Relaxed surfaces of Ga2P3Al (Pmma)

Miller indices refer to the conventional cell with roughly a = 11.6 Å, b = 3.9 Å, c = 5.5 Å. A slab's termination, or an adsorbate's site, needn't be the most stable one. Unless it was free, the lattice is the bulk crystal's, which may come from another functional.

A (100) slab (2 Al, 4 Ga and 6 P atoms), relaxed in r2SCAN:
12
Lattice="3.8526 0 0 0 5.4797 0 0 0 23.7665" pbc="T T F"
P 1.926 3.086 6.928
Ga 0 4.217 7.499
Al 1.926 1.852 8.935
P 0 0.503 8.971
P 1.926 3.27 10.906
Ga 0 4.694 10.966
Ga 0 0.786 12.8
P 1.926 2.209 12.861
Al 1.926 3.627 14.831
P 0 4.976 14.796
Ga 0 1.262 16.268
P 1.926 2.394 16.839
